Relaxed surfaces of MgRh2O4 (Fd-3m)

Miller indices refer to the conventional cell with roughly a = 8.5 Å. A slab's termination, or an adsorbate's site, needn't be the most stable one. Unless it was free, the lattice is the bulk crystal's, which may come from another functional.

A (100) slab (12 Mg, 48 O and 24 Rh atoms), relaxed in r2SCAN+rVV10 with the first 30 atoms held:
84
Lattice="6.0278 0 0 0 12.0556 0 0 0 27.1269" pbc="T T F"
Mg 3.014 1.507 11.432
Mg 3.014 7.535 11.432
O 0 3.132 12.414
O 0 5.909 12.414
O 0 9.16 12.414
O 0 11.937 12.414
Rh 1.507 4.521 12.498
Rh 4.521 4.521 12.498
Rh 1.507 10.549 12.498
Rh 4.521 10.549 12.498
O 3.014 3.132 12.582
O 3.014 5.909 12.582
O 3.014 9.16 12.582
O 3.014 11.937 12.582
Mg 0 1.507 13.563
Mg 0 7.535 13.563
O 1.625 4.521 14.545
O 4.402 4.521 14.545
O 1.625 10.549 14.545
O 4.402 10.549 14.545
Rh 3.014 0 14.629
Rh 3.014 3.014 14.629
Rh 3.014 6.028 14.629
Rh 3.014 9.042 14.629
O 1.625 1.507 14.713
O 4.402 1.507 14.713
O 1.625 7.535 14.713
O 4.402 7.535 14.713
Mg 0 4.521 15.695
Mg 0 10.549 15.695
Mg 1.175 10.547 8.018
O 2.804 9.067 8.174
O 2.807 12.029 8.175
O 6.011 0.04 8.317
Rh 4.413 1.446 8.27
Rh 1.454 1.512 8.255
O 2.971 2.779 8.268
O 5.912 2.78 8.341
O 2.969 6.261 8.263
O 5.91 6.261 8.341
Rh 1.451 7.528 8.253
Rh 4.41 7.595 8.269
O 6.009 9 8.318
Mg 2.987 4.521 9.193
Mg 3.317 10.547 9.315
O 1.368 1.513 10.231
O 1.368 7.528 10.23
O 4.63 1.436 10.25
Rh 5.985 3.011 10.336
Rh 5.985 6.03 10.336
O 4.628 7.606 10.25
Rh 0.033 0.001 10.366
O 1.335 4.521 10.44
Rh 0.033 9.04 10.366
O 1.458 10.548 10.383
O 4.606 4.521 10.452
O 4.749 10.549 10.515
O 3.014 0.12 16.669
O 3.014 2.84 16.679
O 3.014 6.202 16.679
O 3.014 8.922 16.669
Rh 1.505 1.502 16.76
Rh 4.523 1.502 16.76
Rh 1.505 7.54 16.76
Rh 4.523 7.54 16.76
O 0.001 0.13 16.891
O 0.001 2.889 16.884
O 0.001 6.153 16.884
O 0.001 8.912 16.891
Mg 3.015 10.549 17.906
Mg 3.015 3.075 18.704
Mg 3.014 5.966 18.704
O 1.419 1.645 18.792
O 4.61 1.645 18.792
O 1.419 7.396 18.792
O 4.61 7.396 18.792
Rh 0.001 3.096 18.855
Rh 0 5.945 18.855
Rh 0.001 9.045 18.861
O 1.285 10.549 18.851
O 4.744 10.549 18.852
Rh 0.001 12.052 18.861
O 1.538 4.521 18.991
O 4.491 4.521 18.991

A (111) slab (12 Mg, 48 O and 24 Rh atoms), relaxed in r2SCAN+rVV10:
84
Lattice="6.0278 0 0 0 10.4405 0 0 0 29.1051" pbc="T T F"
Rh 4.521 2.569 7.106
Mg 1.507 4.376 8.181
Mg 4.521 9.548 8.194
O 4.521 1.028 8.405
O 3.136 3.41 8.406
O 5.906 3.41 8.406
O 1.507 0.858 8.583
O 4.521 6.106 8.593
O 1.507 6.191 8.619
O 0.088 8.659 8.621
O 2.926 8.659 8.621
Rh 0.008 1.735 9.6
Rh 3.006 1.735 9.6
Rh 4.521 4.362 9.595
Rh 0.003 6.97 9.617
Rh 3.01 6.97 9.617
Rh 1.507 9.565 9.618
O 4.521 2.611 10.696
O 1.507 7.833 10.749
O 0.098 0.092 10.803
O 2.916 0.092 10.803
O 1.507 2.476 10.781
O 3.139 5.26 10.798
O 5.903 5.26 10.798
O 4.521 7.708 10.823
Mg 1.507 4.354 11.502
Mg 4.521 9.572 11.502
Rh 1.507 0.872 12.081
Rh 4.521 6.089 12.079
Mg 4.521 2.609 12.68
Mg 1.507 7.832 12.71
O 0.121 1.673 13.363
O 2.893 1.673 13.363
O 4.521 4.484 13.365
O 3.136 6.887 13.368
O 5.905 6.887 13.368
O 1.507 9.718 13.366
O 1.507 4.348 13.474
O 4.521 9.573 13.478
Rh 3.015 0.004 14.554
Rh 6.026 0.004 14.554
Rh 1.507 2.61 14.553
Rh 3.015 5.216 14.551
Rh 6.026 5.216 14.551
Rh 4.521 7.83 14.553
O 1.507 0.872 15.631
O 4.521 6.088 15.627
O 4.521 0.736 15.74
O 0.121 3.547 15.742
O 2.893 3.547 15.742
O 1.507 5.943 15.739
O 3.136 8.774 15.737
O 5.905 8.774 15.737
Mg 4.521 2.611 16.425
Mg 1.507 7.828 16.395
Rh 1.507 4.348 17.025
Rh 4.521 9.572 17.026
Mg 1.507 0.867 17.603
Mg 4.521 6.089 17.604
O 1.507 2.744 18.324
O 0.098 5.128 18.303
O 2.916 5.128 18.303
O 4.521 7.953 18.282
O 3.139 10.401 18.307
O 5.903 10.401 18.307
O 4.521 2.609 18.409
O 1.507 7.828 18.356
Rh 4.521 0.858 19.51
Rh 0.008 3.485 19.505
Rh 3.006 3.485 19.505
Rh 1.507 6.096 19.487
Rh 0.003 8.691 19.489
Rh 3.01 8.691 19.489
O 1.507 4.362 20.522
O 0.088 7.001 20.484
O 2.926 7.001 20.484
O 1.507 9.469 20.486
O 4.521 9.554 20.512
O 3.136 1.81 20.699
O 5.906 1.81 20.699
O 4.521 4.192 20.7
Mg 1.507 0.844 20.924
Mg 4.521 6.113 20.911
Rh 4.521 2.651 21.999

A (100) slab (12 Mg, 48 O and 24 Rh atoms), relaxed in r2SCAN+rVV10 with the first 28 atoms held:
84
Lattice="6.0278 0 0 0 12.0556 0 0 0 26.1451" pbc="T T F"
O 1.625 4.521 11.432
O 4.402 4.521 11.432
O 1.625 10.549 11.432
O 4.402 10.549 11.432
Rh 3.014 0 11.516
Rh 3.014 3.014 11.516
Rh 3.014 6.028 11.516
Rh 3.014 9.042 11.516
O 1.625 1.507 11.6
O 4.402 1.507 11.6
O 1.625 7.535 11.6
O 4.402 7.535 11.6
Mg 0 4.521 12.582
Mg 0 10.549 12.582
O 3.014 0.118 13.563
Rh 1.507 1.507 13.647
Rh 4.521 1.507 13.647
O 3.014 2.896 13.563
O 3.014 6.146 13.563
Rh 1.507 7.535 13.647
Rh 4.521 7.535 13.647
O 3.014 8.923 13.563
O 0 0.118 13.731
O 0 2.896 13.731
O 0 6.146 13.731
O 0 8.923 13.731
Mg 3.014 4.521 14.713
Mg 3.014 10.549 14.713
Rh 0 0.05 7.3
O 1.344 1.507 7.296
O 4.684 1.507 7.296
Rh 0 2.964 7.3
Rh 0 6.078 7.3
O 1.344 7.535 7.296
O 4.684 7.535 7.296
Rh 0 8.992 7.3
O 1.274 4.521 7.374
O 4.754 4.521 7.374
O 1.274 10.549 7.374
O 4.754 10.549 7.374
Mg 3.014 1.507 8.251
Mg 3.014 7.535 8.251
O 0 3.141 9.275
O 0 5.901 9.275
O 0 9.169 9.275
O 0 11.928 9.275
Rh 1.512 4.521 9.354
Rh 4.516 4.521 9.354
Rh 1.512 10.549 9.354
Rh 4.516 10.549 9.354
O 3.014 3.138 9.481
O 3.014 5.904 9.481
O 3.014 9.166 9.481
O 3.014 11.931 9.481
Mg 0.006 1.507 10.414
Mg 6.022 7.535 10.414
O 1.226 1.507 15.652
O 4.802 7.535 15.652
O 4.535 1.507 15.815
Rh 5.959 3.035 15.777
Rh 0.069 6.006 15.777
O 1.493 7.535 15.815
Rh 0.069 9.063 15.777
Rh 5.959 12.034 15.777
O 1.375 4.449 15.864
O 4.653 4.593 15.864
O 4.653 10.476 15.864
O 1.375 10.621 15.864
Mg 2.704 1.507 16.791
Mg 3.324 7.535 16.791
O 5.942 3.127 17.839
O 0.086 5.915 17.839
O 0.086 9.155 17.839
O 5.942 11.943 17.839
Rh 1.548 4.462 17.94
Rh 4.479 4.58 17.94
Rh 4.479 10.49 17.94
Rh 1.548 10.608 17.94
O 3.153 3.043 17.95
O 2.875 5.999 17.95
O 2.875 9.071 17.95
O 3.153 12.027 17.95
Mg 4.838 1.507 18.087
Mg 1.19 7.535 18.087

A (211) slab (12 Mg, 48 O and 24 Rh atoms), relaxed in r2SCAN+rVV10:
84
Lattice="6.0278 0 0 0 14.7651 0 0 0 24.9172" pbc="T T F"
O 4.001 2.21 7.427
O 3.179 8.772 7.587
O 1.035 0.301 7.829
Rh 2.36 13.602 7.822
Mg 5.046 0.736 8.225
Rh 2.323 1.697 8.214
Mg 4.423 4.115 8.187
O 4.516 6.155 8.218
O 4.235 13.662 8.225
O 1.525 6.167 8.283
Rh 4.07 10.112 8.483
O 2.72 11.723 8.664
Rh 3.055 7.341 8.879
Rh 6.014 7.293 8.867
O 5.698 11.121 8.94
O 2.8 3.544 9.177
O 5.995 3.72 9.274
O 4.597 8.512 9.638
O 1.522 8.489 9.721
Mg 1.387 10.522 9.697
Rh 1.475 4.87 9.829
Rh 4.372 12.394 9.751
O 4.596 1.286 10.143
O 1.544 1.404 10.087
Mg 1.47 14.215 10.106
O 2.925 6.146 10.565
O 0.167 6.28 10.559
O 5.822 13.445 10.748
Rh 0.035 2.497 10.815
Rh 3.046 2.47 10.879
O 3.131 13.549 10.895
Mg 4.557 5.511 11.476
Rh 1.575 7.4 11.46
Mg 4.559 9.256 11.465
O 4.47 11.253 11.527
O 1.547 3.67 11.558
O 1.49 11.172 11.635
Rh 4.55 0.001 11.699
O 4.568 3.537 11.715
O 0.185 8.581 12.374
O 2.957 8.588 12.414
Rh 5.993 12.289 12.433
O 3.199 1.262 12.543
O 5.971 1.256 12.503
Rh 2.979 12.319 12.484
O 1.554 6.307 13.202
Rh 1.536 9.842 13.218
O 4.504 13.437 13.282
Mg 1.543 4.333 13.441
O 4.561 6.174 13.359
O 1.456 13.356 13.39
Mg 1.546 0.588 13.453
Rh 4.589 2.444 13.457
Rh 0.032 7.373 14.038
O 0.117 11.059 14.022
Rh 3.049 7.347 14.103
O 2.808 11.163 14.169
O 3.181 3.563 14.359
O 5.939 3.698 14.352
O 4.558 8.44 14.83
O 1.582 8.558 14.774
Mg 4.484 10.394 14.811
Rh 4.488 4.974 15.088
O 4.536 1.354 15.196
Rh 1.358 12.215 15.166
Mg 4.401 14.087 15.22
O 1.583 1.331 15.279
O 2.981 6.123 15.643
O 5.814 6.299 15.74
Rh 0.041 2.502 16.038
O 2.684 13.488 15.977
Rh 3 2.55 16.051
O 5.734 12.885 16.253
Rh 1.056 14.496 16.434
O 4.539 3.676 16.635
O 1.502 3.688 16.699
Mg 1.409 5.728 16.73
Rh 5.337 8.146 16.703
Mg 2.032 9.108 16.692
O 1.221 10.946 16.693
O 4.049 9.542 17.088
Rh 5.374 11.006 17.095
O 0.165 1.071 17.33
O 0.987 7.633 17.491

A (211) slab (12 Mg, 48 O and 24 Rh atoms), relaxed in r2SCAN+rVV10:
84
Lattice="6.0278 0 0 0 14.7651 0 0 0 24.9172" pbc="T T F"
O 4.01 2.223 7.425
O 3.158 8.789 7.597
O 1.051 0.369 7.734
Rh 2.353 13.648 7.857
Mg 5.061 0.749 8.211
Rh 2.332 1.716 8.215
Mg 4.429 4.121 8.183
O 4.515 6.157 8.217
O 4.243 13.685 8.233
O 1.523 6.162 8.282
Rh 4.047 10.118 8.497
O 2.719 11.762 8.645
Rh 3.053 7.34 8.876
Rh 6.013 7.293 8.871
O 5.683 11.126 8.933
O 2.806 3.556 9.177
O 5.999 3.724 9.276
O 4.597 8.506 9.633
O 1.517 8.487 9.721
Mg 1.389 10.536 9.678
Rh 1.477 4.875 9.831
Rh 4.375 12.404 9.751
O 4.599 1.286 10.142
O 1.529 1.403 10.075
Mg 1.479 14.216 10.149
O 2.925 6.15 10.568
O 0.163 6.276 10.56
Rh 0.032 2.5 10.816
O 5.823 13.449 10.755
Rh 3.043 2.467 10.872
O 3.141 13.554 10.906
Mg 4.555 5.512 11.479
Rh 1.57 7.4 11.461
Mg 4.558 9.255 11.454
O 4.474 11.252 11.527
O 1.549 3.669 11.556
O 1.494 11.172 11.629
Rh 4.553 0.003 11.703
O 4.559 3.537 11.712
O 0.179 8.58 12.379
O 2.96 8.582 12.412
Rh 5.998 12.29 12.432
O 3.193 1.264 12.539
O 5.974 1.262 12.505
Rh 2.984 12.319 12.485
O 1.545 6.307 13.205
Rh 1.539 9.84 13.214
O 4.508 13.436 13.289
Mg 1.541 4.331 13.438
O 4.563 6.174 13.361
O 1.46 13.356 13.39
Mg 1.544 0.588 13.463
Rh 4.583 2.444 13.456
Rh 0.03 7.376 14.045
O 0.127 11.055 14.012
Rh 3.046 7.343 14.101
O 2.81 11.159 14.163
O 5.939 3.694 14.35
O 3.177 3.567 14.357
O 4.543 8.441 14.843
O 1.586 8.557 14.775
Mg 4.493 10.393 14.768
Rh 4.491 4.968 15.087
O 4.531 1.357 15.196
Rh 1.362 12.205 15.167
Mg 4.403 14.072 15.239
O 1.583 1.337 15.285
O 2.985 6.119 15.641
O 5.82 6.287 15.74
Rh 0.039 2.503 16.041
Rh 2.999 2.55 16.047
O 2.669 13.483 15.984
O 5.733 12.847 16.272
Rh 1.034 14.49 16.42
O 4.536 3.682 16.635
O 1.501 3.686 16.7
Mg 1.415 5.723 16.734
Rh 5.346 8.127 16.702
Mg 2.047 9.094 16.706
O 1.229 10.923 16.684
Rh 5.367 10.96 17.06
O 4.065 9.475 17.183
O 0.144 1.055 17.32
O 0.996 7.62 17.492

A (311) slab (16 Mg, 64 O and 32 Rh atoms), relaxed in r2SCAN+rVV10:
112
Lattice="10.4405 0 0 3.4802 11.5424 0 0 0 24.6211" pbc="T T F"
O 6.382 1.228 7.78
O 6.897 4.419 7.786
Rh 5.845 6.107 7.798
O 7.654 6.938 7.798
O 9.001 9.838 7.787
O 0.986 1.266 7.946
O 1.843 4.165 7.914
O 2.673 7.071 7.871
O 3.57 9.938 7.959
Mg 9.632 1.772 8.343
Mg 11.347 7.641 8.316
Rh 8.557 5.291 8.404
Rh 10.224 11.074 8.367
Rh 2.557 2.344 8.482
Rh 3.368 5.288 8.457
Rh 4.226 8.157 8.484
Rh 5.182 11.052 8.503
Mg 6.039 2.893 8.708
Mg 7.779 8.672 8.733
O 3.258 0.59 9.108
O 4.179 3.479 9.13
O 9.535 3.563 9.091
O 10.315 6.2 9.116
O 8.591 0.367 9.162
O 5.911 9.212 9.164
O 11.292 9.36 9.19
O 4.81 6.412 9.325
Rh 11.288 4.479 9.673
Rh 13.028 10.222 9.729
O 1.804 2.769 10.267
O 7.97 5.466 10.3
O 4.345 11.123 10.299
O 9.703 11.238 10.329
O 2.548 5.363 10.378
O 3.535 8.532 10.399
O 7.007 2.605 10.48
O 8.741 8.385 10.509
Mg 4.315 0.268 10.678
Mg 6.089 6.038 10.785
Rh 7.806 0.786 10.991
Rh 3.469 3.676 11.031
Rh 8.685 3.67 10.963
Rh 9.551 6.569 10.985
Rh 10.413 9.459 11.014
Rh 5.213 9.445 11.063
Mg 0.91 1.305 11.326
Mg 2.614 7.073 11.406
O 10.344 4.747 11.498
O 9.438 1.874 11.619
O 12.083 10.524 11.559
O 4.356 1.969 11.739
O 11.156 7.656 11.653
O 5.139 4.616 11.768
O 6.081 7.737 11.795
O 6.892 10.382 11.767
Rh 6.091 2.882 12.295
Rh 7.83 8.66 12.326
O 7.84 3.806 12.826
O 7.029 1.161 12.854
O 8.782 6.926 12.853
O 9.565 9.573 12.882
O 2.765 3.887 12.968
O 4.483 9.669 13.002
O 1.838 1.018 13.062
O 3.577 6.796 13.123
Mg 11.307 4.469 13.215
Mg 13.01 10.237 13.295
Rh 3.508 2.084 13.608
Rh 8.708 2.097 13.558
Rh 4.37 4.973 13.636
Rh 10.451 7.866 13.59
Rh 6.115 10.756 13.631
Rh 5.236 7.873 13.658
Mg 7.831 5.504 13.836
Mg 9.605 11.274 13.943
O 5.18 3.158 14.112
O 6.914 8.938 14.141
O 10.386 3.011 14.222
O 11.372 6.179 14.243
O 4.218 0.305 14.292
O 9.575 0.42 14.322
O 5.951 6.076 14.321
O 12.117 8.773 14.354
Rh 0.892 1.32 14.892
Rh 2.633 7.063 14.949
O 9.111 5.13 15.296
O 2.629 2.182 15.431
O 8.01 2.331 15.457
O 3.606 5.342 15.506
O 4.386 7.98 15.53
O 9.742 8.063 15.491
O 10.663 10.953 15.513
O 5.33 11.175 15.459
Mg 6.141 2.87 15.888
Mg 7.882 8.649 15.913
Rh 8.738 0.49 16.118
Rh 9.695 3.385 16.137
Rh 11.364 9.198 16.139
Rh 5.363 6.252 16.217
Rh 10.553 6.254 16.164
Rh 3.697 0.468 16.254
Mg 2.574 3.901 16.305
Mg 4.289 9.771 16.278
O 10.351 1.605 16.663
O 12.078 7.377 16.707
O 12.935 10.276 16.675
O 4.92 1.704 16.834
O 11.248 4.472 16.75
O 6.267 4.605 16.823
Rh 8.075 5.436 16.823
O 7.023 7.124 16.835
O 7.539 10.315 16.841

A (331) slab (24 Mg, 96 O and 48 Rh atoms), relaxed in r2SCAN+rVV10:
168
Lattice="12.0556 0 0 3.0139 13.1373 0 0 0 26.0741" pbc="T T F"
O 5.974 0.848 7.631
O 3.066 0.866 7.65
O 6.084 7.455 7.733
O 8.881 7.548 7.698
O 12.144 7.597 7.706
Mg 4.528 8.553 7.704
Mg 10.486 8.569 7.715
Rh 4.533 2.097 7.824
O 2.97 7.459 7.759
O 8.859 1.116 8.038
O 12.233 1.189 8.078
Rh 3.197 5.518 8.074
Rh 5.915 5.535 8.098
Rh 9.042 5.622 8.165
Rh 1.623 0.03 8.545
Rh 7.402 0.008 8.534
O 3.18 3.475 8.536
Rh 12.275 5.827 8.541
O 5.908 3.469 8.552
Mg 1.379 2.568 8.849
O 9.149 3.785 8.781
O 12.057 3.96 8.83
O 13.532 9.874 8.802
O 4.519 10.063 8.826
Mg 7.692 2.53 8.851
O 7.499 9.919 8.872
O 10.512 10.06 8.858
Mg 10.548 0.57 9.022
Rh 7.483 7.944 9.049
Rh 13.598 7.921 9.091
O 7.506 5.89 9.345
Mg 4.506 0.229 9.47
O 4.554 5.628 9.508
O 10.485 5.903 9.481
O 1.846 5.904 9.576
O 3.086 12.332 9.669
O 11.962 12.322 9.673
O 5.973 12.242 9.788
O 9.072 12.255 9.797
Rh 4.543 3.711 10.084
Rh 10.566 3.908 10.091
Rh 5.994 10.312 10.124
Rh 9.017 10.322 10.127
Rh 3.003 10.373 10.058
Rh 12.048 10.368 10.071
O 2.892 8.354 10.547
O 6.107 8.295 10.583
O 8.858 8.322 10.574
O 12.197 8.365 10.574
O 10.564 1.951 10.651
O 1.515 1.728 10.772
O 7.553 1.723 10.776
O 4.538 1.78 10.769
Mg 4.494 7.219 10.843
Mg 10.529 7.35 10.871
Rh 4.491 12.803 11.072
Rh 10.569 12.805 11.074
Mg 7.531 5.173 11.27
Mg 1.563 5.143 11.408
O 10.565 10.808 11.446
O 7.502 10.569 11.521
O 13.558 10.597 11.464
O 4.459 10.811 11.457
O 3.168 4.019 11.582
O 5.916 4.045 11.572
O 9.162 4.094 11.592
O 11.957 4.115 11.636
Rh 3.017 2.053 12.091
Rh 6.055 2.07 12.093
Rh 9.067 2.113 12.052
Rh 12.052 2.113 12.053
Rh 7.491 8.609 12.059
Rh 13.583 8.65 12.05
O 0.104 0.108 12.506
O 2.872 0.058 12.535
O 6.167 0.074 12.542
O 8.948 0.106 12.496
O 7.493 6.641 12.62
O 13.58 6.678 12.634
O 4.507 6.465 12.663
O 10.534 6.54 12.656
Mg 7.536 12.074 12.788
Mg 13.569 12.087 12.753
Rh 4.533 4.459 13.032
Rh 10.537 4.53 13.042
Mg 4.515 10.039 13.322
Mg 10.547 10.052 13.286
O 1.49 2.311 13.44
O 4.535 2.449 13.418
O 10.563 2.523 13.412
O 7.576 2.348 13.454
O 8.903 8.914 13.532
O 12.198 8.93 13.539
O 2.91 8.88 13.568
O 6.121 8.883 13.578
Rh 1.487 0.339 14.024
Rh 7.578 0.379 14.015
Rh 3.018 6.876 14.021
Rh 6.003 6.876 14.022
Rh 9.014 6.918 13.981
Rh 12.052 6.936 13.983
O 3.112 4.874 14.438
O 5.908 4.895 14.483
O 9.153 4.943 14.502
O 11.902 4.97 14.492
O 7.519 11.318 14.628
O 13.625 11.315 14.617
O 4.525 11.529 14.61
O 10.582 11.557 14.553
Mg 1.451 3.846 14.666
Mg 7.538 3.816 14.804
Rh 7.514 9.321 15
Rh 13.593 9.323 15.003
Mg 4.54 1.639 15.203
Mg 10.576 1.769 15.231
O 10.532 7.209 15.305
O 7.517 7.266 15.298
O 13.555 7.26 15.302
O 4.505 7.037 15.423
O 2.873 0.624 15.5
O 12.178 0.635 15.527
O 6.211 0.667 15.5
O 8.962 0.693 15.491
Rh 9.067 11.804 15.947
Rh 4.503 5.081 15.983
Rh 10.527 5.277 15.99
Rh 3.025 11.753 16.016
Rh 6.036 11.758 16.003
Rh 12.089 11.814 15.95
O 9.011 9.871 16.277
O 12.11 9.884 16.286
O 2.942 9.794 16.405
O 6.121 9.804 16.401
O 1.168 3.084 16.498
O 4.584 3.086 16.593
O 10.516 3.361 16.566
Mg 10.563 8.76 16.604
O 7.564 3.099 16.729
Rh 7.586 1.045 17.025
Rh 1.471 1.068 16.983
Mg 4.522 8.418 17.052
O 3.013 5.029 17.244
Mg 1.635 6.421 17.225
Mg 7.377 6.459 17.223
O 7.571 12.066 17.216
O 13.564 12.063 17.248
O 10.584 12.207 17.202
O 5.921 5.204 17.293
O 4.551 12.252 17.272
Rh 2.795 3.162 17.533
O 9.162 5.519 17.522
O 11.889 5.514 17.538
Rh 7.668 8.981 17.54
Rh 13.447 8.959 17.529
Rh 6.027 3.366 17.909
Rh 9.154 3.454 17.977
Rh 11.872 3.47 18
O 2.836 7.799 17.996
O 6.211 7.872 18.036
O 8.986 1.534 18.341
O 12.1 1.53 18.315
Rh 10.536 6.891 18.25
Mg 4.584 0.42 18.359
Mg 10.542 0.436 18.37
O 2.926 1.392 18.368
O 6.188 1.441 18.376
O 9.096 8.141 18.443
O 12.004 8.123 18.424

A (331) slab (24 Mg, 96 O and 48 Rh atoms), relaxed in r2SCAN+rVV10:
168
Lattice="12.0556 0 0 3.0139 13.1373 0 0 0 26.0741" pbc="T T F"
O 2.944 7.535 7.731
O 6.089 7.521 7.737
O 8.932 7.568 7.738
O 12.16 7.578 7.737
Mg 4.522 8.603 7.706
Mg 10.542 8.589 7.711
O 3.093 0.978 7.836
O 5.916 0.964 7.825
Rh 4.512 2.333 7.947
O 8.846 1.119 8.007
O 12.234 1.111 8.013
Rh 3.109 5.613 8.131
Rh 5.911 5.599 8.127
Rh 9.094 5.666 8.255
Rh 12.03 5.671 8.252
Rh 7.436 0.005 8.611
O 3.081 3.619 8.601
O 5.948 3.608 8.597
Rh 4.598 13.133 8.623
Mg 1.389 2.513 8.793
Mg 7.661 2.528 8.8
O 9.122 3.803 8.821
O 12.008 3.81 8.829
O 13.571 9.988 8.822
O 7.522 9.938 8.888
O 4.534 10.096 8.855
O 10.531 10.082 8.863
Mg 10.541 0.581 9.003
Rh 13.59 8.018 9.041
Rh 7.503 7.969 9.057
Mg 4.514 0.219 9.294
O 7.466 5.931 9.386
O 1.575 5.981 9.408
O 4.515 5.675 9.528
O 10.561 5.837 9.563
O 3.07 12.343 9.735
O 11.987 12.347 9.717
O 6.001 12.246 9.824
O 9.06 12.251 9.82
Rh 4.515 3.745 10.087
Rh 10.561 3.851 10.106
Rh 9.037 10.322 10.144
Rh 3.017 10.396 10.088
Rh 12.059 10.399 10.08
Rh 6.015 10.319 10.151
O 6.131 8.3 10.584
O 8.89 8.31 10.58
O 2.909 8.379 10.562
O 12.203 8.392 10.559
O 4.516 1.799 10.743
O 10.555 1.906 10.669
O 1.501 1.72 10.777
O 7.541 1.731 10.772
Mg 4.497 7.258 10.854
Mg 10.569 7.35 10.889
Rh 4.508 12.806 11.099
Rh 10.558 12.812 11.088
Mg 1.509 5.178 11.279
Mg 7.533 5.17 11.274
O 5.903 4.052 11.548
O 7.528 10.555 11.53
O 13.564 10.605 11.474
O 4.498 10.812 11.494
O 10.567 10.815 11.472
O 3.131 4.049 11.552
O 9.167 4.101 11.629
O 11.943 4.098 11.638
Rh 13.58 8.647 12.039
Rh 3.003 2.071 12.084
Rh 6.034 2.08 12.077
Rh 9.054 2.113 12.059
Rh 12.051 2.104 12.068
Rh 7.514 8.597 12.059
O 0.111 0.107 12.517
O 2.889 0.085 12.546
O 6.153 0.091 12.539
O 8.932 0.113 12.506
O 7.516 6.632 12.63
O 13.581 6.668 12.607
O 4.517 6.481 12.659
O 10.552 6.52 12.671
Mg 13.564 12.103 12.74
Mg 7.534 12.084 12.764
Rh 4.517 4.474 13.012
Rh 10.552 4.515 13.062
Mg 4.52 10.023 13.334
Mg 10.549 10.043 13.311
O 7.553 2.357 13.444
O 4.518 2.469 13.403
O 10.553 2.508 13.416
O 1.489 2.321 13.467
O 8.916 8.897 13.535
O 12.181 8.903 13.528
O 2.903 8.881 13.557
O 6.138 8.876 13.569
Rh 1.489 0.342 14.035
Rh 7.555 0.392 14.015
Rh 3.019 6.884 14.007
Rh 6.016 6.876 14.015
Rh 9.036 6.909 13.997
Rh 12.066 6.917 13.99
O 3.127 4.891 14.436
O 5.903 4.887 14.445
O 9.167 4.937 14.526
O 11.938 4.939 14.523
O 10.555 11.571 14.544
O 7.516 11.311 14.602
O 13.586 11.314 14.58
O 4.519 11.521 14.6
Mg 1.505 3.811 14.795
Mg 7.536 3.819 14.8
Rh 7.525 9.314 14.986
Rh 13.576 9.32 14.975
Mg 4.501 1.638 15.185
Mg 10.573 1.731 15.221
O 10.554 7.19 15.331
O 7.529 7.257 15.302
O 13.568 7.268 15.297
O 4.515 7.082 15.405
O 2.867 0.597 15.515
O 12.161 0.609 15.512
O 6.179 0.678 15.494
O 8.939 0.689 15.49
Rh 9.046 11.804 15.93
Rh 12.068 11.807 15.924
Rh 4.509 5.137 15.968
Rh 10.555 5.244 15.987
Rh 3.011 11.73 15.986
Rh 6.024 11.727 15.994
O 2.958 9.783 16.339
O 9.024 9.875 16.254
O 12.082 9.88 16.25
O 6.097 9.779 16.358
O 4.508 3.152 16.511
O 10.555 3.314 16.546
O 1.439 3.007 16.666
O 7.604 3.057 16.688
Mg 10.556 8.77 16.78
Rh 1.48 0.971 17.033
Rh 7.567 1.02 17.017
Mg 4.529 8.408 17.071
O 3.062 5.178 17.245
O 7.552 12.044 17.211
O 13.55 12.03 17.219
O 10.561 12.188 17.186
O 5.947 5.186 17.253
Mg 1.625 6.475 17.281
Mg 7.409 6.461 17.274
O 4.512 12.138 17.252
O 9.121 5.381 17.477
O 11.989 5.37 17.473
Rh 7.634 8.983 17.463
Rh 13.485 8.993 17.451
Rh 3.04 3.318 17.822
Rh 5.975 3.322 17.819
Rh 9.158 3.389 17.948
Rh 11.96 3.376 17.943
Rh 10.557 6.656 18.127
O 2.835 7.878 18.062
O 6.223 7.87 18.067
O 9.154 8.024 18.249
O 11.976 8.011 18.238
O 2.909 1.411 18.337
O 6.138 1.421 18.336
O 8.98 1.467 18.337
O 12.125 1.454 18.343
Mg 4.527 0.399 18.364
Mg 10.547 0.385 18.368
